Relaxed point defects in Cs2Mg3Te4 (Ibam)

Each is one defect in a periodic cell, named by the atoms that it adds and removes. Nearby atoms may have rearranged, and its site needn't be the most stable one. Unless it was free, the lattice is the bulk crystal's, which may come from another functional.

Na in place of one Mg atom (Cs12Mg17NaTe24, charge +1), loosely relaxed in r2SCAN+rVV10:
54
Lattice="0 12.9633 0 9.9926 6.4817 -7.7853 -9.9926 6.4817 -7.7853" pbc="T T T"
Te 1.839 24.08 -13.497
Te 1.663 18.163 -13.433
Te -1.476 21.281 -13.37
Te -1.06 14.187 -12.672
Mg 3.252 16.533 -11.956
Mg 3.283 12.841 -11.91
Mg -0.001 10.068 -11.675
Na -0.021 16.677 -11.72
Mg 0.003 19.685 -11.677
Mg 3.293 22.443 -11.704
Mg -3.289 22.439 -11.647
Mg -3.283 12.833 -11.432
Mg -3.273 16.526 -11.395
Te 1.06 14.209 -10.687
Te 4.737 11.369 -10.065
Te -5.167 21.137 -10.109
Te 1.478 8.313 -9.985
Te -4.796 14.661 -10.009
Te 4.95 17.602 -10.028
Te -1.656 18.141 -9.935
Te -1.839 11.108 -9.844
Cs -8.172 14.593 -7.988
Cs 4.737 8.027 -7.895
Cs 8.491 17.871 -7.897
Cs -8.395 8.08 -7.843
Cs -5.113 11.415 -7.803
Cs 8.319 11.463 -7.8
Cs -4.882 17.904 -7.763
Cs 1.669 17.934 -7.784
Cs 1.494 11.39 -7.678
Cs 5.258 14.511 -7.675
Cs -1.598 14.569 -7.736
Cs -1.821 8.095 -7.583
Te -5.217 8.194 -5.565
Te 1.884 14.675 -5.625
Te -1.523 4.739 -5.471
Te 5.263 4.887 -5.497
Te 1.527 8.156 -5.501
Te 5.038 11.118 -5.547
Te -4.826 14.66 -5.466
Te -1.884 11.298 -5.409
Mg 3.379 3.486 -3.957
Mg 3.438 12.936 -4.007
Mg 0.003 6.445 -3.892
Mg -3.397 9.47 -3.863
Mg 3.388 9.467 -3.928
Mg -0.003 9.929 -3.895
Mg 0.002 15.909 -3.893
Mg -3.378 3.491 -3.832
Mg -3.443 12.941 -3.781
Te 1.88 11.292 -2.377
Te 1.533 4.737 -2.314
Te -1.534 8.154 -2.291
Te -1.886 14.679 -2.165
